Relaxed point defects in HfSnO4 (Cmmm)

Each is one defect in a periodic cell, named by the atoms that it adds and removes. Nearby atoms may have rearranged, and its site needn't be the most stable one. Unless it was free, the lattice is the bulk crystal's, which may come from another functional.

O in place of one Hf atom (Hf11O49Sn12, charge -4), loosely relaxed in r2SCAN:
72
Lattice="6.7791 -6.8309 0 6.7791 6.8309 0 6.7791 0 9.6041" pbc="T T T"
O 6.785 -2.148 0.002
O 3.513 -1.395 0
O 3.473 1.298 0.015
O 6.791 1.998 0.001
Hf 3.373 3.366 0.017
O 7.214 -4.951 0.5
O 4.755 -3.45 1.649
Sn 3.433 -0.062 1.606
O 5.49 -0.055 1.613
O 8.089 -0.064 1.609
Sn 10.155 -0.048 1.595
O 4.72 3.372 1.589
O 8.921 3.399 1.572
Sn 6.825 3.451 1.551
Sn 6.827 -3.394 1.687
O 8.907 -3.352 1.663
O 1.505 -0.156 1.832
O 12.097 -0.002 1.765
Hf 13.563 0.008 2.996
O 10.261 -5.511 3.217
Hf 10.23 -3.438 3.205
O 13.536 -2.119 3.203
O 10.133 -1.37 3.238
O 10.078 1.324 3.216
O 6.799 2.085 3.151
Hf 10.169 3.388 3.198
O 6.772 -2.08 3.25
Hf 6.786 0.01 3.276
O 13.578 2.098 3.293
O 10.295 5.441 3.252
O 8.844 -3.431 4.758
O 11.494 -3.445 4.826
O 5.46 0.002 4.803
O 8.106 -0.009 4.801
Sn 10.171 -0.013 4.798
O 12.237 -0.004 4.798
O 14.884 -0.007 4.791
Sn 6.777 3.401 4.765
O 8.847 3.384 4.785
O 11.49 3.378 4.826
Sn 13.555 3.402 4.845
Sn 10.172 6.809 4.804
Hf 13.563 0.006 6.321
O 6.793 2.097 6.329
O 10.068 -5.505 6.383
Hf 10.092 -3.428 6.389
O 6.829 -2.123 6.402
O 13.586 -2.082 6.356
O 10.198 -1.362 6.355
O 10.248 1.323 6.385
Hf 10.157 3.381 6.403
O 10.043 5.435 6.356
O 13.581 2.08 6.453
Hf 6.789 -0.001 6.59
O 18.843 -0.146 7.747
Sn 13.537 -3.397 7.924
O 11.447 -3.298 7.872
O 8.232 0 7.852
O 15.601 -3.475 8.006
O 12.252 -0.052 7.984
O 14.858 -0.067 7.992
Sn 16.917 -0.057 7.989
Sn 10.18 -0.048 8.007
O 11.455 3.387 7.996
O 15.657 3.381 8.038
Sn 13.563 3.443 8.052
O 12.867 -4.822 9.157
Hf 10.316 -3.486 9.578
O 16.866 -1.39 9.597
Hf 13.558 -0.039 9.6
O 16.86 1.294 9.585
O 13.541 4.662 9.601

O in place of one Hf atom (Hf11O49Sn12, charge -1, atomic moments summing to 0.9 μB), loosely relaxed in r2SCAN:
72
Lattice="6.7791 -6.8309 0 6.7791 6.8309 0 6.7791 0 9.6041" pbc="T T T"
O 6.782 -2.21 -0.001
O 10.117 -1.363 0
Hf 6.782 -0.002 -0.001
Hf 10.168 3.396 -0.001
O 6.783 4.726 0.002
O 4.747 -3.461 1.593
O 8.82 -3.462 1.595
O 5.482 -0.054 1.6
O 8.082 -0.056 1.6
Sn 3.423 -0.024 1.595
Sn 10.142 -0.025 1.597
O 4.696 3.414 1.594
Sn 6.783 3.44 1.58
O 8.869 3.415 1.595
Sn 6.783 -3.325 1.719
O 1.447 0.034 1.766
O 12.116 0.037 1.768
Hf 13.561 -0.005 3.078
O 10.241 -5.504 3.208
Hf 10.175 -3.436 3.207
O 13.561 -2.097 3.188
O 10.115 -1.367 3.215
O 10.104 1.327 3.208
O 6.782 2.093 3.157
O 13.561 2.123 3.225
Hf 10.171 3.395 3.205
O 10.23 5.465 3.214
O 6.782 -2.058 3.282
Hf 6.782 0.029 3.268
O 8.852 -3.434 4.806
O 11.49 -3.436 4.796
O 5.456 0.016 4.802
O 8.108 0.016 4.801
Sn 10.172 -0.015 4.801
O 12.238 0.015 4.801
O 14.885 0.016 4.798
Sn 6.782 3.41 4.75
O 8.854 3.395 4.794
O 11.492 3.398 4.807
Sn 10.171 6.816 4.801
Sn 13.562 3.411 4.853
O 13.562 -2.057 6.319
Hf 13.562 0.032 6.338
O 10.096 -5.503 6.392
Hf 10.167 -3.438 6.396
O 6.784 -2.097 6.414
O 10.23 -1.367 6.386
O 10.247 1.328 6.392
O 6.782 2.124 6.378
O 13.562 2.094 6.447
Hf 10.176 3.393 6.397
O 10.11 5.464 6.385
Hf 6.781 -0.005 6.529
O 8.228 0.027 7.834
O 18.894 0.023 7.835
Sn 13.562 -3.323 7.883
O 11.523 -3.461 8.007
O 15.6 -3.46 8.008
O 12.261 -0.057 8.003
O 14.861 -0.056 8.003
Sn 10.201 -0.024 8.003
Sn 16.921 -0.023 8.004
O 11.477 3.417 8.008
Sn 13.561 3.444 8.024
O 15.647 3.416 8.009
O 13.57 -6.143 9.591
O 13.566 -4.871 9.597
O 10.226 -1.364 9.603
O 10.229 1.322 9.602
O 16.893 1.322 9.603
O 13.561 2.044 9.603
Hf 10.177 3.397 9.602

O in place of one Hf atom (Hf11O49Sn12, charge -3, atomic moments summing to 0.9 μB), loosely relaxed in r2SCAN:
72
Lattice="6.7791 -6.8309 0 6.7791 6.8309 0 6.7791 0 9.6041" pbc="T T T"
O 6.783 -2.227 -0.001
O 3.478 -1.38 0.003
O 3.489 1.312 0.01
O 6.782 1.976 -0.001
Hf 3.379 3.381 0.008
O 7.299 -4.99 0.445
Sn 6.794 3.439 1.545
O 4.751 -3.477 1.603
O 8.862 -3.386 1.645
O 5.486 -0.08 1.61
O 8.088 -0.079 1.608
Sn 3.424 -0.038 1.604
Sn 10.157 -0.034 1.597
O 4.694 3.386 1.597
O 8.895 3.393 1.599
Sn 6.798 -3.383 1.723
O 1.472 -0.048 1.785
O 12.109 0.022 1.756
Hf 13.55 -0.005 3.009
O 6.786 2.083 3.142
O 10.266 -5.505 3.218
Hf 10.202 -3.436 3.209
O 13.553 -2.118 3.184
O 10.12 -1.37 3.23
O 10.08 1.326 3.22
Hf 10.179 3.383 3.202
O 10.259 5.448 3.23
O 6.772 -2.074 3.272
Hf 6.783 0.015 3.284
O 13.565 2.107 3.279
Sn 6.784 3.403 4.745
O 8.847 -3.436 4.794
O 11.497 -3.435 4.807
O 5.456 -0.003 4.806
O 8.106 -0.004 4.809
Sn 10.172 -0.017 4.8
O 12.237 -0.005 4.793
O 14.888 -0.002 4.796
O 8.853 3.39 4.783
O 11.492 3.39 4.819
Sn 10.172 6.812 4.801
Sn 13.56 3.404 4.857
O 13.575 -2.074 6.329
Hf 13.561 0.014 6.318
O 6.781 2.106 6.324
O 10.079 -5.505 6.384
Hf 10.142 -3.435 6.392
O 6.795 -2.118 6.418
O 10.222 -1.37 6.37
O 10.263 1.326 6.381
Hf 10.165 3.383 6.399
O 10.083 5.448 6.371
O 13.559 2.084 6.459
Hf 6.794 -0.006 6.593
O 8.234 0.024 7.847
O 18.871 -0.05 7.816
Sn 13.549 -3.381 7.878
O 15.595 -3.478 8.001
O 11.483 -3.381 7.953
O 12.255 -0.078 7.993
O 14.857 -0.08 7.992
Sn 10.186 -0.034 8.004
Sn 16.919 -0.038 7.996
O 11.451 3.393 8
O 15.652 3.385 8.006
Sn 13.553 3.437 8.057
O 13.028 -4.976 9.162
O 16.867 -1.38 9.599
Hf 13.561 -0.049 9.603
O 16.856 1.311 9.591
Hf 16.972 3.381 9.592
O 13.56 4.655 9.602

O in place of one Hf atom (Hf11O49Sn12, charge +1, atomic moments summing to 0.8 μB), loosely relaxed in r2SCAN:
72
Lattice="6.7791 -6.8309 0 6.7791 6.8309 0 6.7791 0 9.6041" pbc="T T T"
O 6.777 -2.23 0.004
O 3.47 -1.353 0.007
O 10.129 1.322 0.007
O 6.785 2.056 0.004
O 6.639 4.752 0.001
O 4.749 -3.467 1.603
O 8.826 -3.474 1.579
O 8.032 -0.061 1.579
Sn 3.372 -0.013 1.602
O 5.445 -0.037 1.615
Sn 10.047 -0.028 1.594
O 4.72 3.428 1.593
Sn 6.796 3.375 1.62
O 8.861 3.438 1.58
Sn 6.788 -3.37 1.709
O 1.407 -0.013 1.693
O 12.076 0.117 1.849
Hf 13.715 -0.019 3.13
O 10.242 -5.505 3.229
Hf 10.173 -3.443 3.211
O 13.581 -2.11 3.185
O 10.124 -1.356 3.193
Hf 6.731 -0.001 3.234
O 10.144 1.32 3.185
O 6.802 2.066 3.196
O 13.597 2.094 3.223
Hf 10.177 3.428 3.208
O 10.238 5.48 3.233
O 6.783 -2.071 3.259
O 8.854 -3.43 4.813
O 11.492 -3.436 4.793
Sn 3.445 -0.01 4.829
O 5.497 0.005 4.845
O 8.141 0.002 4.784
Sn 10.232 -0.017 4.787
O 12.271 0.004 4.772
O 14.931 -0.012 4.829
Sn 6.789 3.407 4.771
O 8.873 3.425 4.811
O 11.497 3.401 4.801
Sn 13.563 3.412 4.83
O 13.562 -2.069 6.335
Hf 13.532 0.004 6.343
Hf 10.185 -3.406 6.395
O 6.757 -2.09 6.43
O 10.239 -1.354 6.372
Hf 6.97 -0.014 6.421
O 10.245 1.332 6.382
O 6.817 2.095 6.369
O 13.575 2.076 6.406
Hf 10.195 3.386 6.402
O 10.188 -5.515 6.452
O 10.266 5.507 6.476
Sn 13.564 -3.355 7.886
O 8.223 -0.042 7.862
O 11.512 -3.424 7.992
O 15.616 -3.449 8.01
O 14.814 -0.059 8.021
Sn 10.182 -0.019 8.004
O 12.238 -0.045 7.984
Sn 16.822 0.005 8.034
O 11.512 3.408 8.026
Sn 13.581 3.373 7.989
O 15.636 3.435 8.022
O 12.323 -6.455 8.125
O 13.034 -6.239 9.287
O 13.348 -4.941 9.452
Hf 10.2 -3.398 9.601
O 16.984 -1.335 9.592
Hf 13.479 -0.029 9.6
O 10.24 1.325 9.602
Hf 10.178 3.371 9.602

O in place of one Sn atom (Hf12O49Sn11, charge -2), loosely relaxed in r2SCAN:
72
Lattice="6.7791 -6.8309 0 6.7791 6.8309 0 6.7791 0 9.6041" pbc="T T T"
O 6.803 -4.733 0
O 10.11 1.325 0.009
O 6.703 2.069 0.021
Hf 3.392 3.341 0.005
Hf 0.058 0.001 0.06
O 4.719 -3.453 1.592
Sn 6.786 -3.41 1.6
O 8.831 -3.377 1.589
O 1.218 -0.031 1.607
O 8.007 0.024 1.58
Sn 10.133 -0.031 1.568
O 12.183 0.014 1.602
Sn 6.769 3.434 1.601
O 8.845 3.446 1.623
O 4.713 3.459 1.606
O 5.387 -0.179 1.76
O 3.976 -0.651 1.932
Hf 13.609 0.01 3.14
Hf 10.153 -3.458 3.195
O 6.797 -2.081 3.216
O 13.538 -2.082 3.199
O 3.776 -1.317 3.208
O 10.102 -1.296 3.198
O 10.12 1.322 3.19
O 6.791 2.087 3.201
O 13.554 2.104 3.212
Hf 10.192 3.332 3.166
Hf 6.848 0 3.284
O 10.137 -5.358 3.417
O 8.854 3.505 4.74
Sn 10.184 -6.733 4.799
Sn 6.777 -3.4 4.81
Sn 13.545 -3.39 4.794
O 8.827 -3.338 4.833
O 11.49 -3.342 4.825
O 5.487 0.05 4.822
O 8.107 0.004 4.85
Sn 10.186 -0.015 4.81
O 12.235 0.013 4.799
O 14.886 -0.049 4.791
O 11.483 3.412 4.788
O 10.132 -5.475 6.436
Hf 10.155 -3.375 6.412
O 6.762 -2.075 6.408
O 13.552 -2.078 6.404
O 10.162 -1.309 6.391
Hf 13.552 -0.003 6.371
O 10.145 1.37 6.353
O 6.812 2.1 6.379
O 13.542 2.083 6.388
Hf 10.151 3.448 6.396
O 10.164 5.544 6.36
Hf 6.74 0.008 6.456
O 11.503 -3.519 7.97
Sn 13.549 -3.42 7.998
O 15.608 -3.345 7.969
O 8.061 0.038 7.991
Sn 10.139 0.038 8.019
O 12.242 0.017 7.953
O 14.826 -0.007 8.039
Sn 16.925 0.013 8.014
O 18.99 0.019 8.015
O 15.584 3.32 7.976
Sn 13.536 3.408 8
O 11.485 3.5 7.951
O 10.158 -1.479 9.261
O 10.222 1.442 9.396
Hf 10.158 -3.346 9.58
O 13.501 -2.082 9.597
O 16.907 -1.329 9.577
Hf 13.469 -0.016 9.569
O 13.563 4.732 9.589

O in place of one Sn atom (Hf12O49Sn11, charge -4), loosely relaxed in r2SCAN:
72
Lattice="6.7791 -6.8309 0 6.7791 6.8309 0 6.7791 0 9.6041" pbc="T T T"
Hf 0.112 0.002 0.039
Hf 6.746 -0.006 0.047
Hf 3.391 3.341 -0.001
O 8.129 -6.111 1.637
O 4.714 -3.438 1.6
Sn 6.771 -3.426 1.601
O 8.833 -3.399 1.603
O 5.596 -0.004 1.599
O 8.163 -0.007 1.602
Sn 10.212 -0.004 1.599
O 12.275 0.008 1.6
O 4.715 3.42 1.598
Sn 6.769 3.415 1.598
O 8.834 3.385 1.6
O 8.083 6.06 1.574
Hf 10.177 -3.49 3.202
O 6.773 -2.095 3.204
O 13.505 -2.125 3.239
O 10.21 -1.332 3.205
Hf 6.741 -0.005 3.154
Hf 13.664 -0.012 3.165
O 10.2 1.324 3.206
O 6.777 2.082 3.204
O 13.511 2.112 3.237
Hf 10.172 3.48 3.204
O 10.201 5.366 3.439
O 10.223 -5.373 3.455
O 8.828 -3.351 4.825
O 11.502 -3.36 4.847
Sn 3.439 -0.008 4.765
O 5.523 -0.009 4.835
O 8.136 -0.007 4.814
Sn 10.21 -0.005 4.791
O 12.296 -0.002 4.777
O 14.901 -0.01 4.806
O 8.827 3.344 4.827
Sn 6.771 3.394 4.809
O 11.5 3.355 4.842
Sn 13.551 3.42 4.809
O 10.199 -5.511 6.417
Hf 10.161 -3.423 6.402
O 6.789 -2.091 6.407
O 13.567 -2.089 6.398
O 10.202 -1.333 6.39
Hf 6.824 -0.01 6.404
Hf 13.606 -0.005 6.401
O 10.198 1.322 6.387
O 6.794 2.077 6.409
O 13.572 2.078 6.399
Hf 10.164 3.409 6.405
O 10.205 5.498 6.416
O 11.502 -3.486 7.962
Sn 13.55 -3.405 7.998
O 15.605 -3.347 7.977
O 8.122 -0.012 7.998
Sn 10.221 -0.005 8.04
O 12.303 -0.001 7.972
O 14.917 -0.008 7.989
Sn 16.992 -0.007 8.015
O 19.078 -0.004 8.031
O 15.605 3.346 7.98
Sn 13.547 3.397 7.998
O 11.499 3.46 7.963
O 10.219 -1.467 9.358
O 10.192 1.455 9.357
O 13.525 -4.721 9.569
Hf 10.172 -3.353 9.6
O 13.551 -2.094 9.602
O 16.983 -1.334 9.6
O 16.981 1.324 9.598
O 13.558 2.081 9.601
O 13.503 4.708 9.565

O in place of one Sn atom (Hf12O49Sn11, charge -6), loosely relaxed in r2SCAN:
72
Lattice="6.7791 -6.8309 0 6.7791 6.8309 0 6.7791 0 9.6041" pbc="T T T"
Hf 3.481 -3.371 0.005
O 6.809 -2.117 0.039
O 6.81 2.107 0.041
Hf 3.477 3.359 0.006
Hf 0.15 -0.007 0.115
Hf 6.749 -0.007 0.053
O 7.748 -5.69 1.605
Sn 6.904 -3.71 1.604
O 4.8 -3.499 1.602
O 8.941 -3.314 1.603
O 5.596 -0.007 1.6
O 8.166 -0.005 1.6
Sn 10.187 -0.005 1.6
O 12.183 -0.009 1.6
O 8.941 3.302 1.601
O 4.801 3.488 1.598
Sn 6.904 3.697 1.598
O 7.751 5.679 1.6
Hf 6.749 -0.004 3.147
Hf 13.705 -0.008 3.087
Hf 10.263 -3.47 3.195
O 6.812 -2.118 3.161
O 10.197 -1.33 3.23
O 10.198 1.318 3.231
O 6.809 2.105 3.163
Hf 10.258 3.459 3.197
O 10.234 -5.372 3.414
O 13.376 -2.105 3.416
O 13.371 2.09 3.42
O 10.217 5.36 3.41
Sn 3.438 -0.007 4.732
Sn 6.783 -3.349 4.813
O 8.851 -3.35 4.791
O 5.526 -0.013 4.837
O 8.133 -0.006 4.814
Sn 10.209 -0.007 4.81
O 12.271 -0.009 4.828
O 14.913 -0.003 4.789
Sn 6.782 3.335 4.813
O 8.85 3.333 4.794
O 11.5 -3.417 4.896
O 11.499 3.416 4.894
O 10.172 -5.511 6.395
Hf 10.129 -3.422 6.403
O 6.838 -2.089 6.413
O 13.615 -2.088 6.391
O 10.17 -1.332 6.41
Hf 6.827 -0.006 6.445
Hf 13.607 -0.007 6.361
O 10.173 1.32 6.408
O 6.834 2.075 6.415
O 13.612 2.075 6.391
Hf 10.13 3.409 6.404
O 10.17 5.499 6.396
O 11.501 -3.425 7.911
O 11.5 3.409 7.913
Sn 13.562 -3.349 7.992
O 15.629 -3.345 8.012
O 8.134 -0.008 8.016
O 12.304 -0.004 7.969
O 14.913 -0.003 7.99
Sn 16.989 -0.005 7.995
O 19.05 -0.007 7.978
Sn 13.563 3.335 7.991
O 15.63 3.333 8.013
Sn 10.217 -0.006 8.073
O 13.379 -4.74 9.39
O 10.228 -1.47 9.394
O 10.219 1.458 9.394
O 13.379 4.728 9.386
O 16.974 -1.331 9.575
O 16.978 1.319 9.575

O in place of one Sn atom (Hf12O49Sn11, charge -1, atomic moments summing to 0.9 μB), loosely relaxed in r2SCAN:
72
Lattice="6.7791 -6.8309 0 6.7791 6.8309 0 6.7791 0 9.6041" pbc="T T T"
O 6.73 -2.073 0.001
O 10.102 1.312 0.016
O 6.716 2.065 0.015
Hf 0.068 0 0.06
O 4.714 -3.451 1.592
Sn 6.791 -3.419 1.599
O 8.837 -3.382 1.595
O 1.23 -0.028 1.606
O 7.994 0.011 1.588
Sn 10.139 -0.049 1.579
O 12.187 0.011 1.6
O 4.704 3.448 1.606
Sn 6.764 3.427 1.599
O 8.843 3.425 1.617
O 5.33 -0.189 1.737
O 3.943 -0.499 1.895
O 3.728 -1.271 3.072
Hf 13.613 0.007 3.136
Hf 10.154 -3.461 3.199
O 6.788 -2.076 3.205
O 13.537 -2.089 3.195
O 10.101 -1.307 3.212
O 10.112 1.309 3.191
O 6.77 2.072 3.197
O 13.548 2.102 3.211
Hf 10.182 3.297 3.167
Hf 6.866 -0.006 3.307
O 10.161 -5.381 3.397
O 8.852 3.5 4.735
Sn 10.178 -6.706 4.827
Sn 6.774 -3.404 4.804
Sn 13.542 -3.395 4.792
O 8.827 -3.346 4.834
O 11.486 -3.341 4.83
O 5.476 0.015 4.817
Sn 10.189 -0.019 4.823
O 12.232 0.009 4.792
O 14.894 -0.049 4.789
O 11.474 3.445 4.768
O 8.108 0.001 4.855
Hf 13.539 -0.001 6.349
Hf 10.155 -3.374 6.408
O 6.762 -2.075 6.402
O 13.548 -2.078 6.4
O 10.168 -1.303 6.427
O 10.154 1.368 6.356
O 6.799 2.096 6.379
O 13.542 2.086 6.391
Hf 10.149 3.445 6.396
O 10.168 5.548 6.35
O 10.143 -5.465 6.461
Hf 6.742 0.006 6.47
O 11.493 -3.484 7.987
Sn 13.547 -3.418 7.996
O 15.605 -3.341 7.963
O 8.077 0.007 7.993
Sn 10.154 0.042 8.039
O 12.252 0.006 7.957
O 14.851 -0.005 8.007
Sn 16.947 0 8.017
O 18.997 0.015 8.021
Sn 13.531 3.416 8
O 15.592 3.375 7.997
O 11.48 3.502 7.95
O 10.196 -1.451 9.387
O 10.214 1.433 9.415
Hf 13.55 -0.01 9.517
O 13.578 -4.731 9.598
Hf 10.157 -3.402 9.588
O 16.896 -1.335 9.582
Hf 10.164 3.335 9.602
O 13.556 4.732 9.595

O in place of one Sn atom (Hf12O49Sn11, charge -3, atomic moments summing to 0.9 μB), loosely relaxed in r2SCAN:
72
Lattice="6.7791 -6.8309 0 6.7791 6.8309 0 6.7791 0 9.6041" pbc="T T T"
Hf 0.078 0.013 0.032
Hf 6.735 0.017 0.023
O 4.748 -3.56 1.567
Sn 6.799 -3.416 1.578
O 8.847 -3.365 1.594
O 1.214 -0.004 1.602
O 5.595 0.035 1.585
O 8.144 0.019 1.596
Sn 10.179 -0.019 1.576
O 12.213 0.022 1.593
Sn 6.771 3.43 1.584
O 8.833 3.364 1.594
O 4.72 3.47 1.59
O 3.591 -1.296 2.287
Hf 6.739 0.024 3.146
Hf 10.181 3.328 3.135
Hf 10.175 -3.454 3.187
O 6.746 -2.075 3.177
O 13.588 -2.076 3.196
O 10.168 -1.307 3.21
Hf 13.614 0.022 3.155
O 10.167 1.328 3.199
O 6.761 2.112 3.195
O 13.58 2.112 3.201
O 10.172 -5.366 3.385
O 9.891 5.398 3.559
Sn 6.785 -3.388 4.782
Sn 13.563 -3.4 4.789
O 8.838 -3.335 4.822
O 11.505 -3.337 4.821
O 5.442 -0.006 4.788
O 8.099 0.021 4.809
Sn 10.162 0.005 4.805
O 12.225 0.016 4.8
O 14.861 0.069 4.828
O 8.845 3.339 4.789
O 11.491 3.441 4.752
Sn 10.156 -6.635 4.866
Hf 10.173 -3.339 6.4
O 6.778 -2.068 6.381
O 13.563 -2.067 6.379
O 10.17 -1.291 6.408
Hf 6.765 0.016 6.397
Hf 13.539 0.023 6.398
O 10.186 1.365 6.38
O 6.774 2.102 6.384
O 13.525 2.115 6.38
Hf 10.168 3.445 6.378
O 10.157 5.558 6.357
O 10.182 -5.425 6.48
O 15.619 -3.316 7.939
O 11.501 3.513 7.948
O 11.515 -3.454 7.967
Sn 13.567 -3.396 7.982
O 8.078 0.011 7.96
O 12.254 0.016 7.984
O 14.881 0.016 7.968
Sn 16.945 0.002 8.022
O 19.012 0.006 7.984
Sn 13.554 3.435 7.985
O 15.607 3.371 7.961
Sn 10.168 0.029 8.056
O 10.167 -1.463 9.354
O 10.155 1.476 9.381
O 13.614 -4.727 9.569
Hf 10.172 -3.357 9.576
O 13.545 -2.082 9.588
O 16.946 -1.329 9.582
O 16.936 1.328 9.591
O 13.538 2.112 9.579
Hf 10.17 3.362 9.588
O 13.58 4.752 9.587

O in place of one Sn atom (Hf12O49Sn11, charge -5, atomic moments summing to 0.9 μB), loosely relaxed in r2SCAN:
72
Lattice="6.7791 -6.8309 0 6.7791 6.8309 0 6.7791 0 9.6041" pbc="T T T"
Hf 3.429 -3.36 0.001
O 6.788 -2.102 0.016
Hf 6.749 -0.007 0.045
O 6.788 2.089 0.016
Hf 3.429 3.348 0.002
Hf 0.162 -0.005 0.102
O 7.933 -5.846 1.603
O 4.745 -3.451 1.6
Sn 6.824 -3.526 1.601
O 8.875 -3.342 1.601
O 5.604 -0.006 1.6
O 8.168 -0.006 1.6
Sn 10.209 -0.005 1.6
O 12.234 -0.006 1.601
O 8.875 3.33 1.601
O 4.746 3.439 1.601
Sn 6.824 3.512 1.6
O 7.935 5.837 1.599
Hf 13.72 -0.006 3.1
Hf 10.209 -3.483 3.201
O 6.788 -2.102 3.185
O 10.2 -1.335 3.216
Hf 6.749 -0.006 3.155
O 10.2 1.322 3.217
O 6.788 2.089 3.185
Hf 10.209 3.47 3.2
O 13.444 -2.128 3.302
O 13.441 2.116 3.304
O 10.226 -5.372 3.435
O 10.225 5.36 3.434
Sn 6.772 -3.383 4.812
O 8.833 -3.353 4.81
Sn 3.442 -0.007 4.75
O 5.528 -0.007 4.839
O 8.14 -0.006 4.817
Sn 10.22 -0.007 4.798
O 12.29 -0.007 4.797
O 14.913 -0.006 4.799
O 8.833 3.34 4.81
Sn 6.772 3.371 4.812
O 11.498 -3.384 4.867
O 11.498 3.372 4.868
O 10.189 -5.509 6.407
Hf 10.143 -3.422 6.403
O 6.809 -2.091 6.412
O 13.589 -2.091 6.393
O 10.188 -1.335 6.398
Hf 6.825 -0.006 6.433
Hf 13.604 -0.007 6.372
O 10.188 1.321 6.399
O 6.809 2.078 6.412
O 13.588 2.078 6.394
Hf 10.142 3.409 6.403
O 10.188 5.497 6.407
O 11.497 -3.459 7.938
O 11.498 3.446 7.938
Sn 13.55 -3.382 7.995
O 15.611 -3.353 7.996
O 8.133 -0.007 8.006
O 12.306 -0.007 7.967
O 14.919 -0.006 7.987
Sn 16.999 -0.005 8.008
O 19.069 -0.007 8.008
O 15.611 3.34 7.995
Sn 13.551 3.37 7.995
Sn 10.22 -0.007 8.055
O 10.224 -1.471 9.372
O 10.224 1.458 9.371
O 13.442 -4.715 9.503
O 13.443 4.703 9.503
O 16.979 -1.335 9.589
O 16.979 1.323 9.589

O in place of one Sn atom (Hf12O49Sn11, charge +1, atomic moments summing to 0.8 μB), loosely relaxed in r2SCAN:
72
Lattice="6.7791 -6.8309 0 6.7791 6.8309 0 6.7791 0 9.6041" pbc="T T T"
O 6.797 -4.761 0.008
O 6.806 -2.087 0.001
O 10.248 -1.319 0.008
O 10.243 1.321 0.017
Hf 10.169 3.309 0.019
Hf 3.413 3.356 0.003
O 3.041 -1.257 0.083
Hf 6.69 0.009 0.069
O 2.819 -0.479 1.212
O 1.494 -0.236 1.411
O 4.725 -3.354 1.593
Sn 6.816 -3.397 1.596
O 8.88 -3.384 1.614
O 5.523 -0.03 1.631
O 8.146 0.012 1.591
Sn 10.19 -0.035 1.602
O 12.333 0.011 1.617
O 4.733 3.403 1.632
Sn 6.799 3.406 1.598
O 8.874 3.38 1.607
Hf 6.749 0.001 3.143
Hf 10.203 -3.338 3.192
O 6.811 -2.1 3.214
O 13.591 -2.062 3.185
O 10.217 -1.306 3.222
O 10.227 1.297 3.19
O 6.8 2.103 3.214
O 13.612 2.059 3.168
Hf 10.227 3.326 3.195
O 10.058 -5.444 3.343
Hf 13.529 -0.004 3.302
O 9.945 5.373 3.479
Sn 6.817 -3.43 4.798
O 8.887 -3.437 4.804
O 11.512 -3.366 4.817
O 5.441 0.015 4.782
O 8.12 0.009 4.789
Sn 10.161 0.006 4.811
O 12.252 0 4.808
O 14.882 0.051 4.838
Sn 6.796 3.43 4.799
O 11.533 3.378 4.794
O 8.882 3.464 4.772
Sn 16.955 0.034 4.877
Hf 6.807 0.005 6.333
O 10.167 1.379 6.339
Hf 10.21 -3.39 6.421
O 6.815 -2.081 6.385
O 13.581 -2.071 6.394
O 10.157 -1.294 6.435
O 6.793 2.103 6.4
O 13.577 2.087 6.413
Hf 10.218 3.46 6.412
O 10.166 5.52 6.425
O 10.177 -5.469 6.469
Hf 13.577 0.005 6.477
O 18.99 0.002 7.933
Sn 13.595 -3.396 8.005
O 15.655 -3.363 7.981
O 8.065 0.022 7.98
O 12.202 -0.043 8.007
O 14.873 0.011 8.034
Sn 16.909 -0.02 8.022
Sn 10.14 0.126 7.961
Sn 13.581 3.428 7.999
O 15.659 3.445 8.031
O 11.519 3.464 7.98
O 11.502 -3.343 8.052
O 10.173 1.414 9.435
Hf 20.215 -0.006 9.482
O 13.569 2.099 9.595
O 13.544 4.755 9.602

Hf in place of one O atom (Hf13O47Sn12, charge +2), loosely relaxed in r2SCAN:
72
Lattice="6.7791 -6.8309 0 6.7791 6.8309 0 6.7791 0 9.6041" pbc="T T T"
O 12.304 0.3 1.344
O 11.117 3.346 1.319
Sn 7.015 -3.47 1.625
O 9.01 -3.357 1.638
O 5.461 0.006 1.551
O 8.094 0.011 1.645
Sn 10.111 -0.041 1.623
O 1.344 0.063 1.64
Sn 3.429 0.056 1.613
O 4.73 3.403 1.563
Sn 6.694 3.272 1.674
O 8.679 3.408 1.812
O 13.453 -2.067 3.148
O 10.219 5.505 3.149
O 10.192 -5.488 3.219
O 6.78 -2.122 3.165
O 10.264 -1.331 3.186
Hf 6.748 -0.049 3.198
Hf 13.541 0.047 3.234
O 10.23 1.312 3.182
Hf 10.213 3.42 3.173
Hf 10.241 -3.418 3.26
O 6.707 2.024 3.259
O 13.644 2.042 3.374
O 11.525 3.435 4.741
Sn 6.821 -3.377 4.818
O 8.897 -3.365 4.819
O 11.524 -3.397 4.837
O 5.447 -0.053 4.788
O 8.096 -0.086 4.797
O 12.228 -0.051 4.791
O 14.876 -0.091 4.786
Sn 10.166 -0.016 4.799
Sn 6.819 3.456 4.766
O 8.895 3.467 4.768
Sn 10.165 6.814 4.782
O 6.856 2.042 6.21
Hf 6.756 0.044 6.347
O 13.483 2.022 6.323
Hf 10.247 3.415 6.321
O 10.234 -5.518 6.396
Hf 10.216 -3.412 6.412
O 6.676 -2.067 6.434
O 13.554 -2.126 6.424
O 10.222 -1.324 6.433
Hf 13.526 -0.053 6.385
O 10.196 1.344 6.362
O 10.266 5.502 6.397
O 15.462 3.402 7.771
O 15.792 -3.363 7.942
O 14.874 0.02 7.936
O 8.123 0.065 7.938
Sn 13.476 3.268 7.906
Sn 13.796 -3.483 7.961
O 12.239 0.01 8.031
Sn 16.892 -0.038 7.959
Sn 10.206 0.059 7.97
O 11.511 3.409 8.019
O 12.3 -6.533 8.237
O 11.127 -3.493 8.264
Hf 11.966 -4.766 9.6
O 13.793 -2.009 9.585
O 17.023 -1.295 9.593
O 9.863 -1.248 9.592
Hf 7.1 -0.328 9.59
Hf 13.6 -0.063 9.592
O 16.785 1.34 9.595
O 10.15 1.355 9.594
O 13.732 2.082 9.593
Hf 10.199 3.438 9.593
Hf 16.239 3.619 9.594
O 13.843 4.584 9.591
